Rb4BeAsP (P1)

This crystal was modelled from Cs4BeP2 (R-3m; itself a constructed crystal) by replacing 50% of the P by As in an ordered pattern, then replacing Cs by Rb, then rearranging the As and P atoms into a pattern of space group P1.

Our DFT code relaxed the cell in HSE06, with our DFT code's soft PAW datasets, plane waves to 420 eV, Gaussian smearing of 0.02 eV. A copy was also relaxed with r2SCAN (our DFT code).

Computing times, on virtual CPUs of a shared AMD EPYC server
Method | k-points | One run
HSE06 (our DFT code) | 3×3×3 | 95 s on 6 CPUs
r2SCAN (our DFT code) | 3×3×3 | 2.2 min on 2 CPUs
r2SCAN+D3(BJ)-ATM (our DFT code) | 3×3×3 | 2.3 min on 8 CPUs
MS1 (VASP) | 3×3×3 | not given
DD-RSH-CAM (our DFT code) | 1×2×2 | 80 s on 2 CPUs
One run is the wall time to compute the 21-atom cell from scratch, at fixed geometry with those k-points, plus any analysis of its bands, orbitals and charges, which differs between methods. One run of DD-RSH-CAM (our DFT code) leaves out the run for its permittivity.

The formation energy's elemental references include orthorhombic P.

The crystal is triclinic (P1). Its primitive cell in fractional coordinates:
a, b, c = 9.396, 10.205, 10.202 Å; α, β, γ = 59.99°, 100.42°, 111.2°
Be 0.996 0.9988 0.9997
Be 0.985 0.3281 0.334
Be 0.996 0.6654 0.6664
As 0.2325 0.0788 0.9992
As 0.2232 0.4075 0.3342
As 0.7593 0.9188 0.9997
P 0.2235 0.7405 0.6662
P 0.7683 0.5905 0.6661
P 0.7589 0.2524 0.3345
Rb 0.6255 0.2117 0.9995
Rb 0.6211 0.5367 0.3373
Rb 0.6176 0.8727 0.6634
Rb 0.374 0.4615 0.6659
Rb 0.366 0.7886 0.9966
Rb 0.3696 0.12 0.3372
Rb 0.113 0.0339 0.6676
Rb 0.1165 0.3749 0.9964
Rb 0.1148 0.7062 0.3357
Rb 0.8717 0.6203 0.001
Rb 0.8731 0.9586 0.3358
Rb 0.8753 0.2942 0.6635

Method | Band gap (eV) | Formation energy (eV/atom) | Volume per atom (Å³)
HSE06 | 1.45 | −0.417 | 37.61
r2SCAN | 1.21 | −0.515 | 37.41

In HSE06 the gap is indirect. The hybrid DD-RSH-CAM in our DFT code disagrees on the band gap, giving 2.11 eV. OptB88-vdW in the program VASP disagrees on the band gap, giving 0.70 eV.

At 0 K, PBEsol in our DFT code finds no imaginary vibration at the zone centre.